Relaxed structures from a DFT study of the reaction O-H* + Hf(OMe)4 → O-Hf(OMe)3* + MeOH (first ligand exchange) on α-cristobalite SiO2(101) with 4.9 single silanols per nm²

They can include metastable forms and reference structures, such as a clean host or a free molecule. Learned potentials proposed many of the starting structures, and made any amorphous part.

A slab (C4H28HfO68Si32), relaxed in r2SCAN+rVV10 with the first 40 atoms held:
133
Lattice="12.8567 0 0 -2.0524 12.6918 0 0 0 27.5" pbc="T T F"
H 7.08 2.814 6
H 3.353 5.987 6
H -0.375 9.16 6
H 8.755 12.333 6
H 1.73 0.184 6.474
H 10.859 3.357 6.474
H 7.132 6.53 6.474
H 3.405 9.703 6.474
O 5.86 1.102 7.332
O 2.133 4.275 7.332
O 11.262 7.448 7.332
O 7.535 10.621 7.332
Si 6.589 2.542 7.355
Si 2.862 5.715 7.355
Si -0.866 8.888 7.355
Si 8.264 12.061 7.355
Si 2.254 0.295 7.843
O 9.267 0.518 7.773
Si 11.383 3.467 7.843
O 5.539 3.691 7.773
Si 7.656 6.64 7.843
O 1.812 6.864 7.773
Si 3.929 9.813 7.843
O 10.941 10.037 7.773
O 0 2.816 7.898
O 9.129 5.989 7.898
O 5.402 9.162 7.898
O 1.675 12.335 7.898
Si 5.232 0.017 8.345
O 2.383 1.84 8.29
Si 1.505 3.19 8.345
O 11.512 5.013 8.29
Si 10.634 6.363 8.345
O 7.785 8.186 8.29
Si 6.907 9.536 8.345
O 4.058 11.358 8.29
O 7.806 2.577 8.414
O 4.078 5.75 8.414
O 0.351 8.923 8.414
O 9.481 12.096 8.414
Si 1.645 8.059 8.839
Si 9.109 1.72 8.851
O 10.407 2.678 8.863
Si 5.377 4.895 8.859
O 6.682 5.847 8.861
O 2.947 9.019 8.866
Si 10.782 11.238 8.85
O -0.773 12.194 8.862
O 5.237 0.641 9.834
O 1.537 3.851 9.813
O 10.636 7.006 9.826
O 6.934 10.169 9.831
O 1.408 7.403 10.293
O 10.612 10.662 10.348
O 8.947 1.14 10.353
O 5.191 4.364 10.374
O 0.092 2.201 11.23
Si 4.593 0.478 11.301
Si 0.87 3.621 11.257
O 9.189 5.39 11.297
Si 9.988 6.798 11.287
O 5.465 8.526 11.256
Si 6.282 9.918 11.282
O 1.707 11.785 11.37
O 3.635 1.724 11.626
O -0.156 4.824 11.588
O 8.994 8.023 11.631
O 5.276 11.144 11.625
Si 1.934 7.645 11.797
Si 9.445 1.387 11.877
Si 5.667 4.588 11.911
Si -1.756 10.898 11.875
O 3.399 7.016 12.005
O 2.083 9.233 12.044
O 7.126 3.933 12.137
O -0.299 10.251 12.136
O 10.914 0.786 12.153
O 9.519 2.953 12.232
O -1.608 12.468 12.214
O 5.804 6.149 12.312
Si 1.261 10.586 12.349
O 5.798 0.457 12.386
Si 12.47 1.151 12.372
O 2.018 3.654 12.389
Si 8.668 4.319 12.401
O 11.169 6.81 12.393
Si 4.902 7.49 12.381
O 7.428 9.945 12.421
Si -0.375 5.94 12.744
Si 5.073 12.312 12.713
O 8.4 0.591 12.833
Si 3.348 2.823 12.796
O 0.9 6.94 12.822
Si 8.792 9.141 12.793
O 10.032 10.175 12.84
O 4.61 3.836 12.874
O -0.126 1.81 13.838
O 5.037 8.172 13.835
O 8.83 4.925 13.896
O 1.667 10.939 13.895
H 0.793 1.792 14.148
O 2.993 2.122 14.201
H 9.726 5.098 14.21
O -0.69 5.226 14.171
O 4.793 11.594 14.19
H 6.336 2.14 14.341
H -0.335 4.342 14.314
O 8.688 8.494 14.269
H 4.304 8.682 14.273
H 2.111 10.091 14.293
H 8.001 7.839 14.423
H 5.378 10.849 14.389
H 3.71 1.583 14.651
O 3.186 9.518 15.189
O 5.002 0.843 15.264
C 6.003 1.847 15.341
H 2.883 7.528 15.672
H 5.598 2.734 15.836
Hf 3.035 11.6 15.767
H 6.869 1.494 15.91
H -0.439 10.967 15.93
C 2.766 8.519 16.12
H 1.716 8.657 16.394
O 1.404 11.407 16.731
C 0.015 11.326 16.86
H 3.372 8.564 17.03
H -0.405 12.31 17.093
O 4.34 11.582 17.153
H -0.252 10.637 17.668
C 4.857 11.496 18.45
H 5.552 10.656 18.527
H 5.398 12.413 18.7
H 4.052 11.355 19.179

A slab (C4H28HfO68Si32), relaxed in r2SCAN+rVV10 with the first 40 atoms held:
133
Lattice="12.8567 0 0 -2.0524 12.6918 0 0 0 27.5" pbc="T T F"
H 7.08 2.814 6
H 3.353 5.987 6
H -0.375 9.16 6
H 8.755 12.333 6
H 1.73 0.184 6.474
H 10.859 3.357 6.474
H 7.132 6.53 6.474
H 3.405 9.703 6.474
O 5.86 1.102 7.332
O 2.133 4.275 7.332
O 11.262 7.448 7.332
O 7.535 10.621 7.332
Si 6.589 2.542 7.355
Si 2.862 5.715 7.355
Si -0.866 8.888 7.355
Si 8.264 12.061 7.355
Si 2.254 0.295 7.843
O 9.267 0.518 7.773
Si 11.383 3.467 7.843
O 5.539 3.691 7.773
Si 7.656 6.64 7.843
O 1.812 6.864 7.773
Si 3.929 9.813 7.843
O 10.941 10.037 7.773
O 0 2.816 7.898
O 9.129 5.989 7.898
O 5.402 9.162 7.898
O 1.675 12.335 7.898
Si 5.232 0.017 8.345
O 2.383 1.84 8.29
Si 1.505 3.19 8.345
O 11.512 5.013 8.29
Si 10.634 6.363 8.345
O 7.785 8.186 8.29
Si 6.907 9.536 8.345
O 4.058 11.358 8.29
O 7.806 2.577 8.414
O 4.078 5.75 8.414
O 0.351 8.923 8.414
O 9.481 12.096 8.414
Si 1.651 8.062 8.848
Si 9.107 1.719 8.856
O 10.407 2.677 8.864
Si 5.379 4.893 8.851
O 6.68 5.85 8.862
O 2.949 9.024 8.863
Si 10.78 11.237 8.852
O -0.775 12.193 8.864
O 5.216 0.659 9.823
O 1.521 3.839 9.819
O 10.662 7.007 9.822
O 6.91 10.203 9.817
O 5.201 4.318 10.349
O 1.475 7.44 10.328
O 10.586 10.657 10.348
O 8.938 1.149 10.363
O 9.198 5.364 11.249
O 5.453 8.552 11.221
Si 4.568 0.499 11.29
O 0.075 2.197 11.264
Si 0.851 3.619 11.264
Si 9.988 6.778 11.264
Si 6.255 9.955 11.266
O 1.685 11.803 11.352
O 3.602 1.743 11.621
O -0.171 4.833 11.578
O 8.974 7.991 11.584
O 5.234 11.149 11.657
Si 9.418 1.375 11.898
Si 5.674 4.57 11.878
Si 1.949 7.7 11.854
Si 11.072 10.873 11.879
O 7.136 3.94 12.148
O 3.418 7.1 12.146
O 2.065 9.283 12.13
O -0.319 10.25 12.12
O 10.886 0.776 12.174
O 5.825 6.143 12.204
O -1.657 12.441 12.237
O 9.513 2.942 12.263
O 5.788 0.508 12.353
Si 12.443 1.136 12.396
O 2 3.675 12.395
Si 8.683 4.32 12.383
O 11.142 6.805 12.399
Si 4.965 7.498 12.359
O 7.426 9.969 12.379
Si 1.227 10.642 12.381
Si -0.383 5.949 12.736
Si 8.745 9.106 12.738
Si 5.022 12.323 12.745
Si 3.336 2.847 12.792
O 0.886 6.951 12.821
O 10.016 10.102 12.836
O 8.365 0.59 12.853
O 4.604 3.858 12.851
O 5.202 8.17 13.822
O -0.147 1.78 13.867
O 8.909 4.995 13.851
O 1.557 11.11 13.902
H 6.114 8.178 14.145
H 0.769 1.75 14.183
O 3.014 2.174 14.215
H 6.564 2.293 14.218
H 9.815 4.952 14.187
O -0.718 5.229 14.158
O 8.39 8.377 14.151
O 4.694 11.63 14.214
H 8.757 7.5 14.305
H 4.691 10.654 14.257
H -0.265 4.405 14.361
H 2.024 10.348 14.419
H 3.803 1.748 14.675
O 5.157 1.142 15.215
C 6.182 2.118 15.227
O 3.1 9.925 15.385
H 5.788 3.065 15.607
H 3.067 7.877 15.583
H -0.495 11.803 15.661
H 7.012 1.803 15.868
Hf 3.006 11.942 15.88
C 2.957 8.776 16.195
C -0.109 12.165 16.621
H 1.679 0.53 16.726
H 1.976 8.756 16.683
O 1.277 12 16.687
H 3.728 8.757 16.971
H -0.595 11.605 17.426
O 4.191 11.979 17.366
C 4.527 12.039 18.721
H 7.158 0.253 18.926
H 5.135 11.173 18.999
H 3.628 12.051 19.344

A slab (C4H28HfO68Si32), relaxed in r2SCAN+rVV10 with the first 40 atoms held:
133
Lattice="12.8567 0 0 -2.0524 12.6918 0 0 0 27.5" pbc="T T F"
H 7.08 2.814 6
H 3.353 5.987 6
H -0.375 9.16 6
H 8.755 12.333 6
H 1.73 0.184 6.474
H 10.859 3.357 6.474
H 7.132 6.53 6.474
H 3.405 9.703 6.474
O 5.86 1.102 7.332
O 2.133 4.275 7.332
O 11.262 7.448 7.332
O 7.535 10.621 7.332
Si 6.589 2.542 7.355
Si 2.862 5.715 7.355
Si -0.866 8.888 7.355
Si 8.264 12.061 7.355
Si 2.254 0.295 7.843
O 9.267 0.518 7.773
Si 11.383 3.467 7.843
O 5.539 3.691 7.773
Si 7.656 6.64 7.843
O 1.812 6.864 7.773
Si 3.929 9.813 7.843
O 10.941 10.037 7.773
O 0 2.816 7.898
O 9.129 5.989 7.898
O 5.402 9.162 7.898
O 1.675 12.335 7.898
Si 5.232 0.017 8.345
O 2.383 1.84 8.29
Si 1.505 3.19 8.345
O 11.512 5.013 8.29
Si 10.634 6.363 8.345
O 7.785 8.186 8.29
Si 6.907 9.536 8.345
O 4.058 11.358 8.29
O 7.806 2.577 8.414
O 4.078 5.75 8.414
O 0.351 8.923 8.414
O 9.481 12.096 8.414
Si 1.651 8.064 8.849
Si 9.107 1.72 8.853
O 10.407 2.677 8.863
Si 5.377 4.892 8.855
O 6.68 5.848 8.863
O 2.951 9.023 8.864
Si 10.778 11.236 8.854
O -0.774 12.19 8.864
O 5.242 0.656 9.832
O 1.518 3.843 9.815
O 10.654 7.006 9.823
O 6.927 10.177 9.823
O 1.461 7.474 10.342
O 10.578 10.651 10.346
O 8.926 1.15 10.353
O 5.188 4.328 10.358
O 0.048 2.195 11.235
O 9.173 5.36 11.232
O 5.437 8.533 11.229
O 1.7 11.726 11.249
Si 4.564 0.444 11.277
Si 0.843 3.607 11.255
Si 9.968 6.771 11.259
Si 6.239 9.941 11.257
O 3.574 1.661 11.636
O -0.178 4.82 11.575
O 8.954 7.984 11.583
O 5.232 11.159 11.583
Si 9.384 1.376 11.892
Si 5.645 4.548 11.899
Si 1.915 7.702 11.879
Si 11.033 10.881 11.886
O -0.359 10.242 12.13
O 10.852 0.774 12.17
O 7.117 3.942 12.157
O 3.386 7.109 12.162
O 2.026 9.279 12.215
O -1.689 12.452 12.209
O 9.494 2.945 12.258
O 5.767 6.119 12.262
Si 1.179 10.641 12.327
O 5.708 0.393 12.425
Si 12.41 1.145 12.375
O 2.005 3.647 12.371
Si 8.665 4.322 12.377
O 11.118 6.785 12.398
Si 4.934 7.494 12.376
O 7.387 9.949 12.396
Si -0.409 5.926 12.736
Si 8.717 9.095 12.74
O 8.309 0.605 12.823
Si 3.312 2.784 12.792
O 0.853 6.936 12.827
O 9.974 10.106 12.829
Si 5.016 12.262 12.753
O 4.593 3.779 12.852
O -0.183 1.816 13.834
O 8.904 5.014 13.836
O 5.163 8.197 13.832
O 1.42 11.297 13.818
H 2.233 11.82 13.953
H 0.714 1.708 14.187
O 2.915 2.131 14.202
H 9.809 4.961 14.173
O -0.74 5.195 14.153
H 6.068 8.163 14.173
O 8.384 8.359 14.155
H 4.951 10.59 14.247
O 4.761 11.533 14.18
H -0.335 4.335 14.317
H 8.739 7.473 14.29
H 3.429 1.429 14.699
H 2.537 8.555 15
H 9.802 12.169 14.953
O -1.085 11.644 15.234
O 4.045 0.299 15.632
C 10.426 11.601 15.648
H 1.099 7.742 15.652
H 10.062 10.569 15.667
C 1.89 8.463 15.88
Hf 0.673 11.489 16.055
O 1.347 9.702 16.231
H 5.023 2.004 16.262
H 5.97 0.504 16.356
C 4.975 0.936 16.496
H 10.307 12.036 16.647
H 2.493 8.066 16.703
H 4.68 0.826 17.544
O 0.307 11.956 17.872
C 0.176 11.933 19.259
H -0.872 12.06 19.546
H 2.805 0.053 19.712
H 0.535 10.983 19.668

A slab (C4H28HfO68Si32), relaxed in r2SCAN+rVV10 with the first 40 atoms held:
133
Lattice="12.8567 0 0 -2.0524 12.6918 0 0 0 27.5" pbc="T T F"
H 7.08 2.814 6
H 3.353 5.987 6
H -0.375 9.16 6
H 8.755 12.333 6
H 1.73 0.184 6.474
H 10.859 3.357 6.474
H 7.132 6.53 6.474
H 3.405 9.703 6.474
O 5.86 1.102 7.332
O 2.133 4.275 7.332
O 11.262 7.448 7.332
O 7.535 10.621 7.332
Si 6.589 2.542 7.355
Si 2.862 5.715 7.355
Si -0.866 8.888 7.355
Si 8.264 12.061 7.355
Si 2.254 0.294 7.843
O 9.266 0.518 7.774
Si 11.383 3.467 7.843
O 5.539 3.691 7.774
Si 7.656 6.64 7.843
O 1.812 6.864 7.774
Si 3.929 9.813 7.843
O 10.942 10.037 7.774
O 0 2.816 7.898
O 9.129 5.989 7.898
O 5.402 9.162 7.898
O 1.675 12.335 7.898
Si 5.232 0.017 8.345
O 2.383 1.84 8.29
Si 1.505 3.19 8.345
O 11.512 5.013 8.29
Si 10.634 6.363 8.345
O 7.785 8.186 8.29
Si 6.907 9.536 8.345
O 4.058 11.358 8.29
O 7.806 2.577 8.414
O 4.078 5.75 8.414
O 0.351 8.923 8.414
O 9.48 12.096 8.414
Si 9.11 1.722 8.845
Si 5.379 4.891 8.85
Si 10.773 11.236 8.847
O 10.407 2.68 8.864
O 6.679 5.85 8.863
Si 1.65 8.066 8.857
O 2.954 9.02 8.863
O -0.776 12.186 8.866
O 5.246 0.639 9.838
O 1.539 3.824 9.828
O 10.666 7.012 9.82
O 6.918 10.167 9.832
O 8.953 1.142 10.345
O 5.206 4.292 10.339
O 10.497 10.652 10.324
O 1.471 7.503 10.362
O 0.117 2.141 11.249
O 9.193 5.359 11.22
Si 4.578 0.394 11.289
Si 0.89 3.565 11.278
Si 9.996 6.764 11.259
O 5.477 8.541 11.306
Si 6.279 9.944 11.292
O 1.745 11.673 11.255
O 3.592 1.619 11.645
O -0.14 4.767 11.612
O 8.98 7.968 11.605
O 5.289 11.17 11.644
Si 11.066 10.822 11.829
Si 9.462 1.386 11.862
Si 5.689 4.519 11.867
Si 1.942 7.703 11.902
O -0.332 10.154 11.902
O 10.912 0.749 12.143
O 7.162 3.903 12.128
O 3.413 7.085 12.144
O 9.577 2.954 12.217
O 5.809 6.091 12.205
O -1.631 12.381 12.216
O 2.043 9.26 12.317
Si 1.155 10.617 12.347
O 5.754 0.403 12.413
Si 12.476 1.079 12.374
O 2.039 3.585 12.412
Si 8.705 4.305 12.354
O 11.153 6.755 12.39
Si 4.961 7.452 12.398
O 7.455 9.97 12.405
Si -0.376 5.9 12.745
Si 5.074 12.334 12.739
O 8.383 0.649 12.818
Si 3.374 2.747 12.797
O 4.645 3.755 12.83
O 0.891 6.898 12.84
Si 8.765 9.087 12.756
O 10.051 10.062 12.84
O 8.93 4.969 13.828
O 1.142 11.326 13.783
O -0.129 1.717 13.851
O 5.165 8.032 13.901
H 0.774 1.643 14.191
O 3.076 2.102 14.243
H 9.842 4.938 14.152
O -0.733 5.193 14.172
H 6.077 8.141 14.199
O 8.411 8.369 14.175
O 4.91 11.693 14.248
H 8.775 7.491 14.328
H -0.292 4.361 14.373
H 6.565 2.251 14.463
H 1.675 10.972 14.538
H 3.782 1.58 14.692
H 5.73 11.464 14.725
C 6.059 2.192 15.432
H 3.174 8.547 15.39
O 5.249 1.025 15.506
H 5.436 3.082 15.547
H 1.423 8.836 15.489
O 2.601 10.498 15.77
C 2.394 9.104 15.914
H 6.82 2.204 16.223
Hf 3.761 11.988 16.302
O 5.665 11.595 16.635
H 2.396 8.826 16.972
H 7.312 12.16 17.731
H 6.919 10.432 17.781
C 6.49 11.438 17.765
O 3.283 12.24 18.13
H 5.926 11.593 18.689
H 4.457 0.88 19.422
C 2.771 12.541 19.391
H 1.941 11.872 19.638
H 3.545 12.427 20.157

A slab (H16O64Si32), relaxed in r2SCAN+rVV10 with the first 40 atoms held:
112
Lattice="12.8567 0 0 -2.0524 12.6918 0 0 0 27.5" pbc="T T F"
H 7.08 2.814 6
H 3.353 5.987 6
H -0.375 9.16 6
H 8.755 12.333 6
H 1.73 0.184 6.474
H 10.859 3.357 6.474
H 7.132 6.53 6.474
H 3.405 9.703 6.474
O 5.86 1.102 7.332
O 2.133 4.275 7.332
O 11.262 7.448 7.332
O 7.535 10.621 7.332
Si 6.589 2.542 7.355
Si 2.862 5.715 7.355
Si -0.866 8.888 7.355
Si 8.264 12.061 7.355
Si 2.254 0.294 7.843
O 9.266 0.518 7.774
Si 11.383 3.467 7.843
O 5.539 3.691 7.774
Si 7.656 6.64 7.843
O 1.812 6.864 7.774
Si 3.929 9.813 7.843
O 10.942 10.037 7.774
O 0 2.816 7.898
O 9.129 5.989 7.898
O 5.402 9.162 7.898
O 1.675 12.335 7.898
Si 5.232 0.017 8.345
O 2.383 1.84 8.29
Si 1.505 3.19 8.345
O 11.512 5.013 8.29
Si 10.634 6.363 8.345
O 7.785 8.186 8.29
Si 6.907 9.536 8.345
O 4.058 11.358 8.29
O 7.806 2.577 8.414
O 4.078 5.75 8.414
O 0.351 8.923 8.414
O 9.48 12.096 8.414
Si 10.777 11.239 8.845
Si 9.108 1.72 8.85
O 10.408 2.676 8.863
Si 5.377 4.893 8.857
O 6.68 5.847 8.864
Si 1.647 8.065 8.852
O 2.953 9.017 8.866
O -0.773 12.189 8.865
O 5.272 0.62 9.843
O 1.547 3.84 9.818
O 10.643 7.006 9.825
O 6.94 10.157 9.832
O 8.939 1.136 10.347
O 10.548 10.663 10.333
O 5.181 4.332 10.36
O 1.417 7.51 10.352
O 0.141 2.128 11.207
Si 4.641 0.365 11.303
Si 0.894 3.56 11.26
O 9.217 5.345 11.262
Si 10.002 6.76 11.283
O 5.486 8.507 11.279
Si 6.298 9.909 11.287
O 1.795 11.644 11.295
O 3.624 1.571 11.639
O -0.147 4.738 11.615
O 5.283 11.125 11.616
O 8.993 7.964 11.651
Si 11.086 10.848 11.845
Si 9.452 1.362 11.867
Si 5.677 4.515 11.895
Si 1.932 7.653 11.878
O 3.409 7.03 12.013
O -0.311 10.173 11.984
O 10.922 0.743 12.105
O 7.151 3.893 12.091
O 9.552 2.926 12.236
O -1.602 12.408 12.235
Si 12.475 1.096 12.348
O 5.779 6.072 12.315
O 2.049 9.204 12.345
O 5.8 0.363 12.434
O 2.059 3.574 12.382
Si 8.688 4.286 12.375
O 11.189 6.758 12.38
Si 4.93 7.442 12.374
O 7.455 9.92 12.412
Si 1.204 10.582 12.359
O 8.413 0.581 12.832
Si 3.375 2.714 12.76
O 4.645 3.708 12.847
Si -0.374 5.869 12.755
O 0.915 6.845 12.841
Si 8.799 9.096 12.8
O 10.056 10.111 12.839
Si 5.111 12.25 12.767
O -0.158 1.781 13.811
O 1.323 11.325 13.808
O 8.829 4.919 13.861
O 5.112 8.048 13.869
H 4.91 8.978 14.023
H 0.751 1.762 14.143
O 3.009 2.006 14.183
H 9.72 5.077 14.194
O -0.723 5.158 14.175
O 4.965 11.494 14.204
H -0.419 4.253 14.304
O 8.686 8.466 14.282
H 3.416 1.15 14.354
H 8.019 7.79 14.432
H 1.234 10.784 14.595
H 5.64 11.686 14.858

A slab (C3H24HfO67Si32), relaxed in r2SCAN+rVV10 with the first 40 atoms held:
127
Lattice="12.8567 0 0 -2.0524 12.6918 0 0 0 27.5" pbc="T T F"
H 7.08 2.814 6
H 3.353 5.987 6
H -0.375 9.16 6
H 8.755 12.333 6
H 1.73 0.184 6.474
H 10.859 3.357 6.474
H 7.132 6.53 6.474
H 3.405 9.703 6.474
O 5.86 1.102 7.332
O 2.133 4.275 7.332
O 11.262 7.448 7.332
O 7.535 10.621 7.332
Si 6.589 2.542 7.355
Si 2.862 5.715 7.355
Si -0.866 8.888 7.355
Si 8.264 12.061 7.355
Si 2.254 0.295 7.843
O 9.267 0.518 7.773
Si 11.383 3.467 7.843
O 5.539 3.691 7.773
Si 7.656 6.64 7.843
O 1.812 6.864 7.773
Si 3.929 9.813 7.843
O 10.941 10.037 7.773
O 0 2.816 7.898
O 9.129 5.989 7.898
O 5.402 9.162 7.898
O 1.675 12.335 7.898
Si 5.232 0.017 8.345
O 2.383 1.84 8.29
Si 1.505 3.19 8.345
O 11.512 5.013 8.29
Si 10.634 6.363 8.345
O 7.785 8.186 8.29
Si 6.907 9.536 8.345
O 4.058 11.358 8.29
O 7.806 2.577 8.414
O 4.078 5.75 8.414
O 0.351 8.923 8.414
O 9.481 12.096 8.414
Si 9.107 1.72 8.852
O 10.407 2.677 8.864
Si 5.379 4.892 8.851
O 6.679 5.85 8.862
Si 1.65 8.062 8.851
O 2.951 9.021 8.863
Si 10.781 11.237 8.853
O -0.776 12.194 8.863
O 5.217 0.673 9.819
O 1.526 3.836 9.821
O 10.656 7.009 9.822
O 6.912 10.185 9.824
O 5.206 4.31 10.347
O 1.467 7.453 10.334
O 10.59 10.658 10.349
O 8.936 1.145 10.356
O 9.183 5.371 11.246
Si 4.551 0.468 11.273
O 0.074 2.186 11.252
Si 0.853 3.607 11.264
Si 9.981 6.781 11.263
O 5.449 8.555 11.263
Si 6.253 9.956 11.275
O 1.724 11.742 11.289
O 3.561 1.688 11.633
O -0.172 4.816 11.581
O 8.971 7.997 11.59
O 5.247 11.173 11.631
Si 9.421 1.379 11.885
Si 5.675 4.553 11.878
Si 1.94 7.697 11.865
Si 11.085 10.869 11.88
O 3.407 7.08 12.136
O -0.309 10.246 12.118
O 10.883 0.768 12.165
O 9.526 2.948 12.242
O 7.139 3.931 12.16
O 5.81 6.126 12.212
O 2.066 9.269 12.177
O -1.654 12.439 12.24
O 5.763 0.517 12.353
Si 12.44 1.129 12.387
O 2 3.648 12.399
Si 8.686 4.319 12.38
O 11.137 6.796 12.395
Si 4.948 7.481 12.378
O 7.422 9.979 12.393
Si 1.239 10.643 12.393
Si -0.391 5.936 12.734
Si 8.746 9.115 12.743
Si 5.014 12.344 12.715
O 8.359 0.607 12.841
Si 3.334 2.814 12.789
O 4.613 3.809 12.839
O 0.879 6.932 12.824
O 10.02 10.105 12.836
O -0.165 1.788 13.856
O 8.925 4.982 13.851
O 5.163 8.117 13.859
O 1.538 11.216 13.851
H 0.746 1.754 14.181
O 3.009 2.168 14.229
H 9.839 4.956 14.168
O -0.739 5.212 14.153
H 6.074 8.135 14.181
O 8.39 8.391 14.159
O 4.615 11.694 14.176
H -0.306 4.372 14.341
H 8.783 7.529 14.33
H 6.228 2.32 14.546
H 5.017 10.881 14.517
H 3.736 1.73 14.744
O 5.013 0.933 15.483
C 6.111 1.824 15.515
Hf 2.573 11.682 15.466
H 7.041 1.296 15.746
O 3.787 10.316 16.158
H 5.945 2.59 16.278
H 3.838 8.284 16.451
O 1.199 11.587 16.773
C 3.742 9.209 17.026
H -0.819 11.369 17.057
H 2.802 9.181 17.588
C 0.085 11.646 17.608
H 4.569 9.261 17.739
H -0.044 12.658 18.003
H 0.202 10.958 18.45

A slab (C3H24HfO67Si32), relaxed in r2SCAN+rVV10 with the first 40 atoms held:
127
Lattice="12.8567 0 0 -2.0524 12.6918 0 0 0 27.5" pbc="T T F"
H 7.08 2.814 6
H 3.353 5.987 6
H -0.375 9.16 6
H 8.755 12.333 6
H 1.73 0.184 6.474
H 10.859 3.357 6.474
H 7.132 6.53 6.474
H 3.405 9.703 6.474
O 5.86 1.102 7.332
O 2.133 4.275 7.332
O 11.262 7.448 7.332
O 7.535 10.621 7.332
Si 6.589 2.542 7.355
Si 2.862 5.715 7.355
Si -0.866 8.888 7.355
Si 8.264 12.061 7.355
Si 2.254 0.295 7.843
O 9.267 0.518 7.773
Si 11.383 3.467 7.843
O 5.539 3.691 7.773
Si 7.656 6.64 7.843
O 1.812 6.864 7.773
Si 3.929 9.813 7.843
O 10.941 10.037 7.773
O 0 2.816 7.898
O 9.129 5.989 7.898
O 5.402 9.162 7.898
O 1.675 12.335 7.898
Si 5.232 0.017 8.345
O 2.383 1.84 8.29
Si 1.505 3.19 8.345
O 11.512 5.013 8.29
Si 10.634 6.363 8.345
O 7.785 8.186 8.29
Si 6.907 9.536 8.345
O 4.058 11.358 8.29
O 7.806 2.577 8.414
O 4.078 5.75 8.414
O 0.351 8.923 8.414
O 9.481 12.096 8.414
Si 9.107 1.72 8.852
O 10.407 2.677 8.864
Si 5.379 4.892 8.851
O 6.679 5.85 8.862
Si 1.65 8.063 8.851
O 2.951 9.021 8.863
Si 10.781 11.237 8.853
O -0.776 12.195 8.863
O 5.217 0.673 9.819
O 1.525 3.836 9.821
O 10.657 7.008 9.822
O 6.912 10.183 9.826
O 5.206 4.311 10.347
O 1.464 7.453 10.334
O 10.591 10.658 10.349
O 8.936 1.145 10.356
O 9.183 5.37 11.246
Si 4.552 0.465 11.273
O 0.075 2.185 11.251
Si 0.853 3.606 11.263
Si 9.981 6.78 11.263
O 5.451 8.553 11.266
Si 6.255 9.954 11.277
O 1.727 11.739 11.286
O 3.56 1.683 11.635
O -0.173 4.815 11.582
O 8.972 7.996 11.589
O 5.249 11.17 11.635
Si 9.422 1.379 11.886
Si 5.675 4.551 11.879
Si 1.939 7.695 11.864
Si 11.087 10.869 11.88
O 3.407 7.075 12.129
O -0.307 10.245 12.117
O 10.884 0.767 12.164
O 9.527 2.947 12.243
O 7.139 3.929 12.159
O 5.81 6.123 12.216
O 2.068 9.266 12.179
O -1.653 12.438 12.24
O 5.763 0.514 12.353
Si 12.441 1.129 12.386
O 2.001 3.648 12.398
Si 8.686 4.318 12.38
O 11.137 6.795 12.395
Si 4.946 7.478 12.378
O 7.424 9.977 12.396
Si 1.242 10.641 12.392
Si -0.391 5.934 12.734
Si 8.749 9.113 12.744
Si 5.015 12.343 12.716
O 8.36 0.607 12.842
Si 3.333 2.812 12.789
O 4.614 3.806 12.839
O 0.879 6.93 12.823
O 10.022 10.104 12.835
O 1.542 11.217 13.849
O -0.163 1.787 13.855
O 8.926 4.982 13.85
O 5.152 8.114 13.861
H 0.748 1.755 14.181
O 3.006 2.168 14.23
H 9.839 4.954 14.168
O -0.739 5.211 14.153
H 6.06 8.127 14.191
O 8.4 8.388 14.16
O 4.615 11.696 14.178
H -0.304 4.373 14.343
H 8.788 7.522 14.324
H 6.219 2.326 14.532
H 5.022 10.887 14.523
H 3.734 1.733 14.746
O 5.013 0.941 15.481
C 6.111 1.833 15.503
Hf 2.572 11.69 15.465
H 7.042 1.305 15.727
O 3.785 10.329 16.169
H 5.951 2.599 16.266
H 3.845 8.303 16.503
O 1.194 11.598 16.767
H -0.827 11.397 17.039
C 3.723 9.238 17.056
H 2.766 9.21 17.589
C 0.08 11.627 17.605
H 4.527 9.312 17.794
H -0.033 12.616 18.059
H 0.186 10.889 18.406
